Relaxed structures from a DFT study of an adlayer of CH3O on Si-terminated PtSi(011) (axes b < a < c)

They can include metastable forms and reference structures, such as a clean host or a free molecule. Learned potentials proposed many of the starting structures, and made any amorphous part.

A slab (C16H48O16Pt48Si48), relaxed in rev-vdW-DF2 with the first 48 atoms held:
176
Lattice="13.2958 0 0 -5.9615 11.8844 0 0 0 25" pbc="T T F"
Si 6.135 1.099 6
Si 12.101 1.52 6
Si 1.321 4.07 6
Si 7.286 4.491 6
Si -3.494 7.041 6
Si 2.472 7.462 6
Si 4.988 10.012 6
Si -2.342 10.433 6
Pt 3.877 0.831 6.859
Pt 8.06 2.352 6.859
Pt -0.938 3.802 6.859
Pt 3.245 5.323 6.859
Pt 7.544 6.773 6.859
Pt -1.569 8.294 6.859
Pt 2.729 9.744 6.859
Pt 6.912 11.265 6.859
Pt 10.164 0.376 7.21
Pt 1.167 1.826 7.21
Pt 5.35 3.347 7.21
Pt 9.648 4.797 7.21
Pt 0.535 6.318 7.21
Pt 4.834 7.768 7.21
Pt -4.279 9.289 7.21
Pt 0.019 10.739 7.21
Si 7.906 0.108 8.069
Si 10.422 2.658 8.069
Si 3.091 3.079 8.069
Si 5.607 5.629 8.069
Si -1.723 6.051 8.069
Si 0.793 8.601 8.069
Si 6.758 9.022 8.069
Si -4.021 11.572 8.069
Si 4.608 0.151 9.099
Si 7.124 2.701 9.099
Si -0.206 3.122 9.099
Si 2.31 5.672 9.099
Si 8.275 6.093 9.099
Si -2.505 8.643 9.099
Si 3.461 9.065 9.099
Si 5.977 11.615 9.099
Pt 0.567 0.984 9.958
Pt 4.866 2.433 9.958
Pt 9.049 3.955 9.958
Pt 0.051 5.405 9.958
Pt 4.234 6.926 9.958
Pt 8.533 8.376 9.958
Pt -0.58 9.897 9.958
Pt 3.719 11.347 9.958
Pt 11.181 1.984 10.198
Pt 2.154 3.45 10.215
Pt 6.348 4.927 10.222
Pt 1.544 7.874 10.243
Pt -3.322 10.889 10.233
Pt 5.816 9.406 10.327
Pt 6.976 0.461 10.399
Pt -2.673 6.414 10.381
Si 2.832 1.288 11.116
Si -1.949 4.228 11.143
Si 4.105 4.661 11.064
Si 6.589 7.239 11.103
Si -0.668 7.59 11.086
Si 1.793 10.17 11.135
Si 8.984 1.642 11.221
Si 7.738 10.629 11.269
Si 7.917 4.051 12.188
Si 0.783 4.583 12.168
Si 3.181 7.335 12.195
Si -1.723 10.152 12.167
Si 5.537 1.525 12.261
Si 9.234 7.443 12.356
Si 4.577 10.598 12.363
Si -0.239 1.128 12.455
Pt 10.718 0.99 12.812
Pt 5.587 3.822 12.829
Pt -3.931 9.723 12.807
Pt 1.609 2.531 12.948
Pt 9.917 5.053 13.001
Pt 7.325 6.238 13.049
Pt 0.831 6.784 12.975
Pt -1.702 7.88 13.137
Pt 5.357 8.342 13.057
Pt 2.649 9.451 13.142
Pt 0.329 11.149 13.075
Pt 3.597 0.525 13.189
Pt -1.091 3.523 13.227
Pt 3.083 5.089 13.161
Pt 7.866 1.851 13.354
Pt 6.879 10.857 13.608
Si 3.709 2.895 14.06
Si 4.606 6.559 14.431
Si -0.442 9.412 14.521
Si 9.276 3.368 14.579
Si -0.334 5.406 14.559
Si 7.56 0.085 14.927
Si 6.561 9.041 15.065
O 2.878 10.999 15.347
O -3.582 11.874 15.268
O 10.565 2.705 15.449
O -1.424 6.385 15.395
O 3.479 7.383 15.368
H -2.84 8.226 15.549
O 7.891 8.155 15.474
O -1.649 9.945 15.526
Si -5.265 11.758 15.47
O 5.575 5.84 15.597
O 0.683 8.873 15.64
O 3.867 3.07 15.702
H 10.882 0.683 15.812
O 8.326 4.05 15.795
O 0.411 4.588 15.818
H 1.561 6.887 15.826
O 0.164 1.395 15.854
H 5.858 3.656 15.971
H 9.956 5.886 15.959
H 4.21 0.488 16.063
H 5.55 1.915 16.11
H 2.719 5.561 16.076
C -2.653 9.141 16.124
H -3.592 9.698 16.145
C 2.572 6.649 16.167
O 6.637 0.203 16.312
C 10.371 1.546 16.263
C 5.144 2.904 16.332
H 8.071 6.289 16.294
C 3.184 0.358 16.409
H 9.301 1.308 16.355
C -2.323 5.817 16.354
O 5.577 9.05 16.386
H 3.403 9.36 16.442
H -2.096 4.758 16.534
C 8.016 7.334 16.623
C 3.035 10.373 16.617
H 2.817 1.294 16.853
O -5.45 10.868 16.892
C 5.273 5.852 16.992
C 0.293 8.716 17.004
H -0.69 2.744 17.102
H -0.428 7.892 17.113
H -2.766 11.434 17.15
C 0.011 1.907 17.159
C 8.467 3.847 17.188
C 0.474 4.979 17.184
H 4.43 5.186 17.22
H 2.688 6.943 17.226
H 8.933 7.611 17.166
H -2.357 8.865 17.154
H 2.096 10.337 17.171
H 3.771 10.948 17.2
H 10.762 1.743 17.272
H 0.391 6.065 17.318
H -2.247 6.38 17.299
H 5.029 6.866 17.334
H 7.168 7.436 17.304
H 4.99 3.011 17.417
H -0.17 9.637 17.39
H 7.83 3.014 17.529
H 9.508 3.636 17.481
H 6.155 5.484 17.532
H 0.971 2.281 17.557
H 1.436 4.638 17.596
H 1.189 8.481 17.593
C 6.879 0.445 17.688
H 8.147 4.76 17.717
H -0.333 4.512 17.77
C 5.658 9.371 17.754
H 7.936 0.661 17.907
H -0.396 1.155 17.856
H 5.661 10.461 17.9
H 6.272 1.303 18.016
H 6.559 8.964 18.234
C -4.936 10.959 18.212
H 4.772 8.949 18.258
H 0.612 11.452 18.28
H 1.527 0.029 18.419
H -4.217 10.141 18.393
H 7.532 10.852 18.933

A slab (C16H48O16Pt48Si48), relaxed in rev-vdW-DF2 with the first 48 atoms held:
176
Lattice="13.2958 0 0 -5.9615 11.8844 0 0 0 25" pbc="T T F"
Si 6.135 1.099 6
Si 12.101 1.52 6
Si 1.321 4.07 6
Si 7.286 4.491 6
Si -3.494 7.041 6
Si 2.472 7.462 6
Si 4.988 10.012 6
Si -2.342 10.433 6
Pt 3.877 0.831 6.859
Pt 8.06 2.352 6.859
Pt -0.938 3.802 6.859
Pt 3.245 5.323 6.859
Pt 7.544 6.773 6.859
Pt -1.569 8.294 6.859
Pt 2.729 9.744 6.859
Pt 6.912 11.265 6.859
Pt 10.164 0.376 7.21
Pt 1.167 1.826 7.21
Pt 5.35 3.347 7.21
Pt 9.648 4.797 7.21
Pt 0.535 6.318 7.21
Pt 4.834 7.768 7.21
Pt -4.279 9.289 7.21
Pt 0.019 10.739 7.21
Si 7.906 0.108 8.069
Si 10.422 2.658 8.069
Si 3.091 3.079 8.069
Si 5.607 5.629 8.069
Si -1.723 6.051 8.069
Si 0.793 8.601 8.069
Si 6.758 9.022 8.069
Si -4.021 11.572 8.069
Si 4.608 0.151 9.099
Si 7.124 2.701 9.099
Si -0.206 3.122 9.099
Si 2.31 5.672 9.099
Si 8.275 6.093 9.099
Si -2.505 8.643 9.099
Si 3.461 9.065 9.099
Si 5.977 11.615 9.099
Pt 0.567 0.984 9.958
Pt 4.866 2.433 9.958
Pt 9.049 3.955 9.958
Pt 0.051 5.405 9.958
Pt 4.234 6.926 9.958
Pt 8.533 8.376 9.958
Pt -0.58 9.897 9.958
Pt 3.719 11.347 9.958
Pt 6.954 0.463 10.204
Pt 11.176 1.94 10.238
Pt 2.13 3.434 10.199
Pt -2.69 6.392 10.2
Pt 5.793 9.38 10.159
Pt 6.351 4.915 10.289
Pt 1.563 7.925 10.261
Pt -3.271 10.862 10.27
Si -1.986 4.246 11.05
Si 2.816 1.284 11.086
Si 8.943 1.666 11.129
Si 4.098 4.66 11.136
Si 6.486 7.229 11.054
Si -0.708 7.627 11.113
Si 1.685 10.207 11.139
Si 7.761 10.597 11.099
Si 5.586 1.682 12.316
Si 8.075 4.135 12.337
Si 0.786 4.58 12.289
Si 9.25 7.615 12.318
Si 4.317 10.572 12.32
Si -0.295 1.175 12.378
Si 3.272 7.123 12.395
Si -1.485 10.126 12.355
Pt 5.211 8.406 12.828
Pt 10.042 5.4 12.913
Pt 0.86 6.865 12.91
Pt 0.451 11.373 12.949
Pt 1.647 2.424 12.959
Pt -1.161 3.357 13.01
Pt 7.302 6.387 13.048
Pt 3.635 0.423 13.069
Pt 10.535 1.025 13.096
Pt 5.709 4.048 13.148
Pt -3.927 9.958 13.087
Pt 6.633 10.844 13.114
Pt 7.849 1.907 13.17
Pt 3.03 4.894 13.188
Pt -1.823 7.908 13.151
Pt 2.315 9.272 13.231
Si -1.021 5.673 13.899
Si 7.41 8.645 13.929
Si 3.891 2.643 14.074
Si 2.725 11.55 14.133
O 9.819 4.001 15.014
Si 10.462 2.434 15.098
Si 0.899 8.921 15.219
Si -4.183 11.089 15.22
Si 5.366 5.151 15.304
O -0.705 8.373 15.338
O 7.451 11.354 15.395
O 4.609 2.265 15.509
O -0.895 5.431 15.531
O 3.483 11.088 15.53
O 7.537 8.63 15.573
H 5.037 8.72 15.593
H 5.578 0.252 15.699
H 7.616 2.614 15.742
H 1.151 5.767 15.724
O 5.616 6.743 15.659
H 3.691 7.562 15.689
O 2.382 0.657 15.781
H 0.616 1.777 15.834
O 3.758 4.903 15.802
H 9.217 7.43 15.84
H 0.61 4.071 15.948
O 0.747 10.431 15.937
H -1.337 10.642 15.853
O 11.874 2.432 15.996
C 4.71 7.765 16.029
H 2.136 2.683 16.052
C 0.358 5.124 16.129
H 8.487 5.139 16.051
C 9.482 4.719 16.205
C -0.437 11.164 16.204
H 7.602 0.923 16.337
C 1.618 1.739 16.278
O 9.477 1.804 16.293
C 8.272 7.693 16.339
O 6.353 4.423 16.439
H 10.227 5.508 16.377
O 1.718 8.081 16.417
O -3.581 10.09 16.412
H 5.741 11.775 16.412
C 8.081 1.908 16.452
H 7.665 6.796 16.48
H -2.356 8.161 16.531
C -1.269 8.142 16.639
C 6.704 11.296 16.61
C 4.536 2.164 16.91
H 6.554 10.247 16.911
C 3.389 10.943 16.932
H 2.715 6.215 17.027
H -0.946 7.17 17.03
H 9.459 4.049 17.076
C 3.273 5.279 17.098
H 4.712 7.87 17.133
H 3.99 1.257 17.199
H 0.271 5.297 17.215
H 3.857 9.987 17.206
H 5.563 2.107 17.297
H 8.498 8.142 17.316
H -0.977 8.936 17.342
H 2.345 10.938 17.263
H -0.517 11.322 17.296
H 1.537 1.657 17.381
C 11.891 2.718 17.395
H 4.048 3.038 17.353
H 3.922 11.768 17.424
H 7.217 11.845 17.416
H 7.868 2.273 17.475
H 2.601 4.488 17.469
H -1.606 3.785 17.584
H -0.404 2.482 17.782
C 6.513 4.84 17.785
H 4.09 5.404 17.822
C 1.628 8.288 17.82
C -3.528 10.445 17.785
H 11.146 2.113 17.935
H 6.253 5.902 17.928
H -3.227 11.496 17.927
H 7.565 4.702 18.083
H 1.168 9.257 18.067
H 1.031 7.484 18.285
H 2.64 8.264 18.254
H -2.787 9.801 18.284
H -4.505 10.288 18.275
H 5.889 4.225 18.457

A slab (C16H48O16Pt48Si48), relaxed in rev-vdW-DF2 with the first 48 atoms held:
176
Lattice="13.2958 0 0 -5.9615 11.8844 0 0 0 25" pbc="T T F"
Si 6.135 1.099 6
Si 12.101 1.52 6
Si 1.321 4.07 6
Si 7.286 4.491 6
Si -3.494 7.041 6
Si 2.472 7.462 6
Si 4.988 10.012 6
Si -2.342 10.433 6
Pt 3.877 0.831 6.859
Pt 8.06 2.352 6.859
Pt -0.938 3.802 6.859
Pt 3.245 5.323 6.859
Pt 7.544 6.773 6.859
Pt -1.569 8.294 6.859
Pt 2.729 9.744 6.859
Pt 6.912 11.265 6.859
Pt 10.164 0.376 7.21
Pt 1.167 1.826 7.21
Pt 5.35 3.347 7.21
Pt 9.648 4.797 7.21
Pt 0.535 6.318 7.21
Pt 4.834 7.768 7.21
Pt -4.279 9.289 7.21
Pt 0.019 10.739 7.21
Si 7.906 0.108 8.069
Si 10.422 2.658 8.069
Si 3.091 3.079 8.069
Si 5.607 5.629 8.069
Si -1.723 6.051 8.069
Si 0.793 8.601 8.069
Si 6.758 9.022 8.069
Si -4.021 11.572 8.069
Si 4.608 0.151 9.099
Si 7.124 2.701 9.099
Si -0.206 3.122 9.099
Si 2.31 5.672 9.099
Si 8.275 6.093 9.099
Si -2.505 8.643 9.099
Si 3.461 9.065 9.099
Si 5.977 11.615 9.099
Pt 0.567 0.984 9.958
Pt 4.866 2.433 9.958
Pt 9.049 3.955 9.958
Pt 0.051 5.405 9.958
Pt 4.234 6.926 9.958
Pt 8.533 8.376 9.958
Pt -0.58 9.897 9.958
Pt 3.719 11.347 9.958
Pt 11.146 1.948 10.187
Pt 6.332 4.919 10.187
Pt 1.518 7.891 10.187
Pt -3.297 10.862 10.187
Pt 6.978 0.488 10.399
Pt 2.163 3.459 10.399
Pt -2.651 6.43 10.399
Pt 5.83 9.401 10.399
Si 2.906 1.266 11.115
Si -1.909 4.237 11.115
Si 6.573 7.208 11.115
Si 1.759 10.179 11.115
Si 8.947 1.673 11.184
Si 4.132 4.644 11.183
Si -0.682 7.615 11.183
Si 7.8 10.586 11.184
Si -0.472 1.186 12.179
Si 8.01 4.158 12.178
Si 3.196 7.129 12.178
Si -1.619 10.1 12.178
Si 5.6 1.598 12.333
Si 0.785 4.569 12.333
Si 9.267 7.54 12.333
Si 4.453 10.511 12.333
Pt 10.542 0.905 12.814
Pt 5.727 3.876 12.814
Pt 0.913 6.847 12.814
Pt -3.901 9.818 12.815
Pt 3.703 0.405 13.088
Pt 1.569 2.304 13.115
Pt -1.112 3.376 13.088
Pt 10.05 5.275 13.116
Pt 7.37 6.347 13.088
Pt 5.236 8.246 13.116
Pt 2.555 9.318 13.088
Pt 0.422 11.217 13.115
Pt 7.92 1.933 13.359
Pt 3.105 4.903 13.358
Pt -1.709 7.874 13.357
Pt 6.773 10.845 13.359
Si 0.597 0.705 14.597
Si 9.077 3.677 14.597
Si 4.261 6.648 14.597
Si -0.551 9.618 14.596
Si 7.723 0.162 14.951
Si 2.909 3.134 14.951
Si -1.904 6.104 14.951
Si 6.577 9.074 14.951
O -0.618 1.547 15.404
O 7.862 4.518 15.404
O 3.046 7.488 15.405
O -1.766 10.458 15.404
O 4.188 2.222 15.466
O -0.627 5.19 15.465
O 7.855 8.161 15.464
O 3.042 11.137 15.465
H 10.693 0.994 15.62
H 5.876 3.965 15.621
H 1.06 6.937 15.624
H -3.752 9.91 15.627
O 1.634 0.275 15.835
O 10.114 3.247 15.837
O 5.299 6.219 15.836
O 0.487 9.189 15.834
C 11.657 0.837 16.113
H 7.029 2.727 16.123
C 6.841 3.807 16.113
H 2.213 5.698 16.124
C 2.026 6.778 16.114
H -2.6 8.668 16.122
C -2.786 9.748 16.115
H 5.884 11.641 16.125
O 6.861 0.52 16.323
O 2.049 3.498 16.323
O -2.761 6.472 16.323
O 5.717 9.436 16.323
H 4.558 0.47 16.47
H -0.256 3.439 16.47
H 8.23 6.41 16.468
H 3.413 9.384 16.468
C 4.21 1.483 16.689
C -0.604 4.452 16.689
C 7.88 7.422 16.688
C 3.066 10.397 16.688
H 11.618 1.218 17.147
H 3.219 1.43 17.142
H 6.803 4.187 17.148
H -1.595 4.399 17.142
H 1.989 7.157 17.149
H 6.889 7.367 17.141
H 2.076 10.344 17.143
C 1.176 0.047 17.158
H 9.098 2.072 17.227
C 9.655 3.018 17.159
H 4.281 5.045 17.226
C 4.84 5.99 17.159
H -0.533 8.023 17.23
C 0.03 8.966 17.159
H -2.82 10.126 17.151
H -5.347 10.987 17.226
H 4.9 1.98 17.389
H 0.086 4.95 17.388
H 8.568 7.92 17.387
H 3.756 10.893 17.387
H 0.536 0.871 17.512
H 9.013 3.84 17.512
H 4.199 6.813 17.512
H -0.608 9.792 17.511
C 7.076 0.616 17.716
C 2.262 3.587 17.717
C -2.548 6.558 17.717
C 5.931 9.525 17.716
H 10.529 2.943 17.825
H 5.714 5.913 17.824
H 0.905 8.888 17.823
H -3.912 11.853 17.823
H 8.113 0.404 18.012
H 3.299 3.378 18.013
H -1.509 6.352 18.011
H 6.967 9.315 18.012
H 6.829 1.636 18.054
H 2.011 4.604 18.059
H -2.802 7.574 18.061
H 5.68 10.543 18.059
H 1.6 2.875 18.239
H 10.089 5.843 18.238
H 5.267 8.814 18.238
H 0.45 11.793 18.242

A slab (C16H48O16Pt48Si48), relaxed in rev-vdW-DF2 with the first 48 atoms held:
176
Lattice="13.2958 0 0 -5.9615 11.8844 0 0 0 25" pbc="T T F"
Si 6.135 1.099 6
Si 12.101 1.52 6
Si 1.321 4.07 6
Si 7.286 4.491 6
Si -3.494 7.041 6
Si 2.472 7.462 6
Si 4.988 10.012 6
Si -2.342 10.433 6
Pt 3.877 0.831 6.859
Pt 8.06 2.352 6.859
Pt -0.938 3.802 6.859
Pt 3.245 5.323 6.859
Pt 7.544 6.773 6.859
Pt -1.569 8.294 6.859
Pt 2.729 9.744 6.859
Pt 6.912 11.265 6.859
Pt 10.164 0.376 7.21
Pt 1.167 1.826 7.21
Pt 5.35 3.347 7.21
Pt 9.648 4.797 7.21
Pt 0.535 6.318 7.21
Pt 4.834 7.768 7.21
Pt -4.279 9.289 7.21
Pt 0.019 10.739 7.21
Si 7.906 0.108 8.069
Si 10.422 2.658 8.069
Si 3.091 3.079 8.069
Si 5.607 5.629 8.069
Si -1.723 6.051 8.069
Si 0.793 8.601 8.069
Si 6.758 9.022 8.069
Si -4.021 11.572 8.069
Si 4.608 0.151 9.099
Si 7.124 2.701 9.099
Si -0.206 3.122 9.099
Si 2.31 5.672 9.099
Si 8.275 6.093 9.099
Si -2.505 8.643 9.099
Si 3.461 9.065 9.099
Si 5.977 11.615 9.099
Pt 0.567 0.984 9.958
Pt 4.866 2.433 9.958
Pt 9.049 3.955 9.958
Pt 0.051 5.405 9.958
Pt 4.234 6.926 9.958
Pt 8.533 8.376 9.958
Pt -0.58 9.897 9.958
Pt 3.719 11.347 9.958
Pt 6.949 0.45 10.201
Pt 2.131 3.424 10.223
Pt -2.692 6.392 10.197
Pt 5.791 9.372 10.201
Pt 11.18 1.945 10.256
Pt 6.347 4.915 10.282
Pt 1.563 7.934 10.277
Pt -3.267 10.863 10.279
Si 2.827 1.283 11.073
Si 8.936 1.66 11.097
Si -1.981 4.255 11.056
Si 4.106 4.654 11.142
Si 6.479 7.237 11.056
Si -0.713 7.632 11.103
Si 7.782 10.588 11.114
Si 1.676 10.218 11.171
Si -0.387 1.186 12.313
Si 5.561 1.72 12.332
Si 8.068 4.181 12.297
Si 0.749 4.578 12.299
Si 3.242 7.155 12.342
Si 9.242 7.664 12.297
Si 4.315 10.567 12.339
Si -1.461 10.165 12.359
Pt 1.583 2.422 12.943
Pt 10.047 5.448 12.886
Pt 0.847 6.866 12.898
Pt 5.205 8.401 12.909
Pt 7.294 6.398 13.024
Pt 0.464 11.421 13.005
Pt 3.635 0.445 13.065
Pt 10.499 1.044 13.075
Pt 7.827 1.971 13.113
Pt -1.221 3.383 13.059
Pt -1.827 7.955 13.134
Pt 6.629 10.85 13.115
Pt 5.697 4.069 13.202
Pt 2.995 4.91 13.177
Pt -3.923 10.001 13.155
Pt 2.314 9.311 13.273
Si -1.032 5.715 13.91
Si 7.502 8.658 14
Si 3.85 2.708 14.075
Si 2.736 11.63 14.171
Si 10.166 2.639 14.97
O 9.59 4.243 14.989
O 1.246 1.229 15.06
Si 5.354 5.56 15.13
O 4.914 7.2 15.061
Si -4.297 11.466 15.076
O -0.673 8.532 15.265
Si 0.928 9.082 15.264
O 7.671 8.006 15.509
O 4.055 2.047 15.578
O -0.974 5.523 15.553
O 3.497 11.092 15.557
H 1.049 5.037 15.685
O 7.562 10.815 15.716
O 8.866 1.873 15.768
H 6.827 1.712 15.948
H 7.421 3.389 15.906
O 3.974 4.898 15.874
H 5.388 9.033 15.877
O 0.832 10.626 15.927
H 12.032 0.349 16.045
H 1.82 2.948 16.042
H 8.767 5.835 15.958
C 1.142 2.098 16.191
H 0.109 2.458 16.243
O 11.336 2.541 16.168
C 9.459 5.019 16.188
C 4.84 8.124 16.154
H -1.01 11.553 16.182
C 7.639 2.377 16.275
C 0.2 5.334 16.322
O 6.513 5.437 16.33
H -2.11 7.479 16.289
H 3.787 8.385 16.311
O -3.218 11.264 16.344
C -1.511 8.389 16.416
H 10.439 5.404 16.493
O 1.645 8.203 16.507
H -2.169 9.264 16.48
H 2.71 6.397 16.569
C 6.641 11.465 16.584
H -4.176 8.922 16.681
H 0.465 6.271 16.828
C 8.202 8.331 16.771
C -0.156 11.192 16.77
C 4.348 2.382 16.913
C 3.286 5.544 16.944
C 3.411 11.339 16.943
H 5.26 2.987 16.986
H 9.036 4.409 17
H 5.949 10.703 16.964
H 1.42 1.589 17.125
H 0.013 4.543 17.065
H 5.283 7.708 17.07
H 10.078 0.243 17.239
H 6.264 0.153 17.307
H 8.431 7.388 17.293
H -0.921 8.288 17.341
H 2.402 11.636 17.253
H 13.106 0.049 17.447
H 7.672 2.385 17.384
H 3.522 2.934 17.384
H 2.598 4.815 17.402
H 7.469 8.893 17.373
H 4.493 1.443 17.465
H 3.679 10.407 17.468
H -0.519 10.479 17.527
C 11.121 2.661 17.567
C 6.442 5.333 17.736
H 3.973 5.892 17.732
C -3.459 11.184 17.738
H 10.095 2.378 17.854
H 11.309 3.695 17.902
C 1.68 8.486 17.895
H -4.457 10.783 17.971
H 11.825 1.992 18.091
H 5.68 4.611 18.07
H 7.419 4.99 18.112
H 1.449 9.539 18.114
H 2.609 0.288 18.217
H 6.226 6.309 18.209
H -2.71 10.511 18.191
H 2.69 8.267 18.284
H 0.963 7.843 18.44

A slab (C17H51O17Pt48Si48), relaxed in rev-vdW-DF2 with the first 48 atoms held:
181
Lattice="13.2958 0 0 -5.9615 11.8844 0 0 0 25" pbc="T T F"
Si 6.135 1.099 6
Si 12.101 1.52 6
Si 1.321 4.07 6
Si 7.286 4.491 6
Si -3.494 7.041 6
Si 2.472 7.462 6
Si 4.988 10.012 6
Si -2.342 10.433 6
Pt 3.877 0.831 6.859
Pt 8.06 2.352 6.859
Pt -0.938 3.802 6.859
Pt 3.245 5.323 6.859
Pt 7.544 6.773 6.859
Pt -1.569 8.294 6.859
Pt 2.729 9.744 6.859
Pt 6.912 11.265 6.859
Pt 10.164 0.376 7.21
Pt 1.167 1.826 7.21
Pt 5.35 3.347 7.21
Pt 9.648 4.797 7.21
Pt 0.535 6.318 7.21
Pt 4.834 7.768 7.21
Pt -4.279 9.289 7.21
Pt 0.019 10.739 7.21
Si 7.906 0.108 8.069
Si 10.422 2.658 8.069
Si 3.091 3.079 8.069
Si 5.607 5.629 8.069
Si -1.723 6.051 8.069
Si 0.793 8.601 8.069
Si 6.758 9.022 8.069
Si -4.021 11.572 8.069
Si 4.608 0.151 9.099
Si 7.124 2.701 9.099
Si -0.206 3.122 9.099
Si 2.31 5.672 9.099
Si 8.275 6.093 9.099
Si -2.505 8.643 9.099
Si 3.461 9.065 9.099
Si 5.977 11.615 9.099
Pt 0.567 0.984 9.958
Pt 4.866 2.433 9.958
Pt 9.049 3.955 9.958
Pt 0.051 5.405 9.958
Pt 4.234 6.926 9.958
Pt 8.533 8.376 9.958
Pt -0.58 9.897 9.958
Pt 3.719 11.347 9.958
Pt 11.162 1.958 10.18
Pt 6.348 4.927 10.177
Pt 1.524 7.88 10.176
Pt -3.311 10.859 10.191
Pt 6.98 0.486 10.373
Pt 2.154 3.438 10.425
Pt -2.66 6.429 10.376
Pt 5.814 9.408 10.365
Si -1.901 4.243 11.104
Si 4.141 4.622 11.122
Si 6.568 7.227 11.087
Si -0.683 7.61 11.134
Si 1.771 10.168 11.094
Si 2.869 1.252 11.164
Si 8.97 1.661 11.17
Si 7.776 10.593 11.206
Si 8.039 4.145 12.205
Si 3.192 7.153 12.21
Si -1.663 10.158 12.193
Si -0.329 1.203 12.274
Si 5.591 1.595 12.283
Si 9.214 7.588 12.309
Si 4.454 10.548 12.304
Si 0.85 4.52 12.386
Pt 10.611 0.934 12.798
Pt 5.741 3.872 12.775
Pt 0.901 6.849 12.792
Pt -3.926 9.87 12.853
Pt 7.362 6.327 13.044
Pt 0.422 11.191 13.034
Pt -1.076 3.369 13.073
Pt 10.066 5.265 13.087
Pt 5.25 8.268 13.066
Pt 2.581 9.329 13.083
Pt 3.715 0.476 13.16
Pt 3.151 4.942 13.224
Pt -1.765 7.879 13.246
Pt 7.913 1.919 13.307
Pt 6.73 10.905 13.392
Pt 1.613 2.288 13.473
Si 9.287 3.519 14.524
Si 4.493 6.55 14.535
Si -0.35 9.419 14.475
Si 7.671 0.139 14.878
Si 0.591 0.54 14.858
Si -1.858 6.14 14.859
Si 6.521 9.129 14.942
O -0.351 5.644 15.314
O 7.925 8.353 15.321
O 2.959 11.008 15.276
Si 3.018 2.585 15.395
O 10.531 2.798 15.384
H 6.27 3.983 15.496
O 3.328 7.22 15.529
O -1.443 10.182 15.477
H 5.779 2.267 15.591
H 0.339 3.726 15.6
O 5.684 6.13 15.633
O 0.78 8.835 15.569
H -3.322 9.346 15.642
O 3.804 1.127 15.655
O 4.244 3.685 15.657
O 8.352 4.206 15.729
H 10.591 0.782 15.862
O -0.448 1.297 15.922
O -4.384 11.541 15.884
C 5.576 3.277 15.953
H 8.268 6.457 16.024
H 1.416 6.614 15.98
C 10.168 1.717 16.245
C -0.187 4.506 16.158
H 2.639 5.337 16.159
C -2.389 9.428 16.215
O 6.857 0.418 16.293
H 9.074 1.628 16.304
O -2.68 6.089 16.31
C 2.439 6.408 16.299
O 5.653 9.254 16.338
C 8.124 7.467 16.416
H -2.03 8.414 16.434
H 3.383 9.363 16.414
H -1.157 4.105 16.478
C 3.102 10.41 16.56
O 2.088 2.844 16.764
C 4.03 0.709 16.999
H 0.41 4.793 17.037
C 5.387 6.006 17.026
H 9.029 7.778 16.954
C 0.506 8.722 16.961
H -4.752 9.817 16.959
C -4.948 10.89 17.011
H -1.316 11.693 16.962
H 5.723 3.299 17.05
C 8.572 4.133 17.123
H 7.279 7.476 17.107
H 2.176 10.464 17.134
H 3.891 10.945 17.11
H 7.268 11.04 17.065
H 4.604 5.26 17.199
H -0.128 7.847 17.162
H -2.57 9.943 17.171
C -0.33 1.508 17.318
H 10.537 1.922 17.259
H 0.004 9.623 17.349
H 9.609 3.864 17.364
H 2.567 6.649 17.37
H 5.05 6.967 17.434
H 3.075 0.499 17.5
H 6.299 5.684 17.543
H 1.453 8.576 17.493
H 4.559 1.487 17.571
H -0.623 2.541 17.555
H 7.897 3.391 17.581
H 8.366 5.115 17.574
C -2.199 6.181 17.637
C 7.134 0.642 17.662
H 0.691 1.362 17.679
H -1.114 6.351 17.687
C 5.726 9.37 17.74
H 8.21 0.657 17.889
H 12.287 0.827 17.863
H -4.5 11.279 17.943
H 6.703 1.609 17.963
C 2.532 3.294 18.027
H 3.589 3.605 18.018
H 5.661 10.428 18.046
H -2.418 5.25 18.184
H -2.709 7.013 18.154
H 4.864 8.848 18.186
H 6.65 8.951 18.163
H 1.925 4.16 18.349
H 0.698 11.738 18.27
H 2.412 2.494 18.779
